Relaxed structures: In0.8125Ga0.1875As0.3125P0.6875/In0.6875Ga0.3125As0.5P0.5 on InP(001)

Each layer is strained to the substrate's lattice, and an alloy is one quasirandom cell.

A superlattice of the two layers (As23Ga10In38P25), relaxed in r2SCAN:
96
Lattice="8.3226 0 0 0 8.3226 0 0 0 34.9438" pbc="T T T"
Ga 4.137 8.302 0.723
In 4.183 4.184 0.768
In 8.289 4.201 0.827
In 0.019 8.278 0.763
P 2.207 8.305 2.106
As 6.115 0.005 2.168
P 2.105 4.174 2.214
P 6.206 4.16 2.275
In 2.182 2.052 3.624
In 2.161 6.269 3.636
In 6.137 2.098 3.734
In 6.164 6.228 3.712
As 0.028 2.068 5.087
As 0.022 6.259 5.105
P 4.126 2.078 5.298
As 4.136 6.245 5.334
In 0.002 0.008 6.645
Ga 4.15 0.056 6.627
Ga 4.104 4.106 6.608
In 0.056 4.158 6.624
P 2.188 0.011 7.969
P 6.128 0.013 7.959
P 2.202 4.153 8.009
As 6.126 4.153 7.998
In 2.151 6.262 9.439
In 6.18 2.021 9.499
In 2.145 2.063 9.453
In 6.173 6.307 9.484
P 0.016 2.076 10.831
P 0.016 6.248 10.834
P 4.144 1.978 11.013
P 4.142 6.349 11.015
In 0.056 0.01 12.297
Ga 4.106 0.005 12.34
In 0.009 4.153 12.292
In 4.154 4.161 12.349
P 2.179 0.022 13.726
As 6.152 0.014 13.7
P 2.069 4.143 13.781
P 6.256 4.149 13.751
In 6.235 6.209 15.203
In 2.101 6.255 15.178
In 2.14 2.072 15.259
In 6.189 2.116 15.254
As 0.012 6.244 16.724
As 4.161 6.212 16.748
P 4.176 2.114 16.791
As 8.315 2.084 16.756
In 4.197 0.021 18.22
In 4.153 4.147 18.327
In 0.018 4.178 18.309
In 8.291 8.311 18.284
As 2.106 0.008 19.739
P 2.078 4.163 19.774
As 6.254 4.251 19.901
As 6.218 8.234 19.864
In 2.1 2.114 21.247
In 2.072 6.219 21.246
Ga 6.261 6.263 21.325
In 6.224 2.063 21.352
P 8.252 6.325 22.639
As 4.233 6.227 22.746
As 0.044 1.985 22.811
As 4.117 2.095 22.89
In 0.006 4.25 24.12
Ga 0.056 8.214 24.078
Ga 4.102 8.274 24.133
Ga 4.152 4.207 24.184
P 6.153 4.18 25.444
P 2.065 8.185 25.435
As 6.257 8.3 25.369
P 2.166 4.282 25.507
In 2.062 2.06 26.819
In 6.268 2.107 26.869
Ga 2.098 6.245 26.855
In 6.222 6.216 26.92
P 0.12 6.215 28.201
P 4.038 6.247 28.24
P 0.011 2.107 28.321
As 4.158 2.076 28.376
In 0.009 8.282 29.678
In 0.052 4.204 29.772
In 4.109 4.257 29.811
In 4.154 8.227 29.801
P 2.072 4.19 31.295
As 6.248 4.297 31.326
As 6.284 8.181 31.3
As 2.04 8.306 31.277
In 2.088 2.121 32.734
In 6.232 2.064 32.712
In 2.023 6.214 32.806
Ga 6.297 6.253 32.819
P 8.222 6.221 34.216
As 4.249 6.326 34.21
As 4.163 1.997 34.288
As 8.317 2.101 34.251
